Relaxed crystal structures

Ca2Mg2As2O (I4/mmm), relaxed in r2SCAN:
{"group": "I4/mmm", "cell": {"a": 4.208, "c": 14.993}, "sites": [["Ca", "4e", 0, 0, 0.1655], ["Mg", "4c", 0, 0.5, 0], ["As", "4e", 0, 0, 0.3698], ["O", "2a", 0, 0, 0]]}

Ca2Mg2As2O (C2/m), relaxed in r2SCAN:
{"group": "C2/m", "cell": {"a": 11.842, "b": 4.03, "c": 6.92, "beta": 121.62}, "sites": [["Ca", "4i", 0.5578, 0, 0.3047], ["Mg", "4i", 0.1834, 0, 0.078], ["As", "4i", 0.8224, 0, 0.3122], ["O", "2a", 0, 0, 0]]}
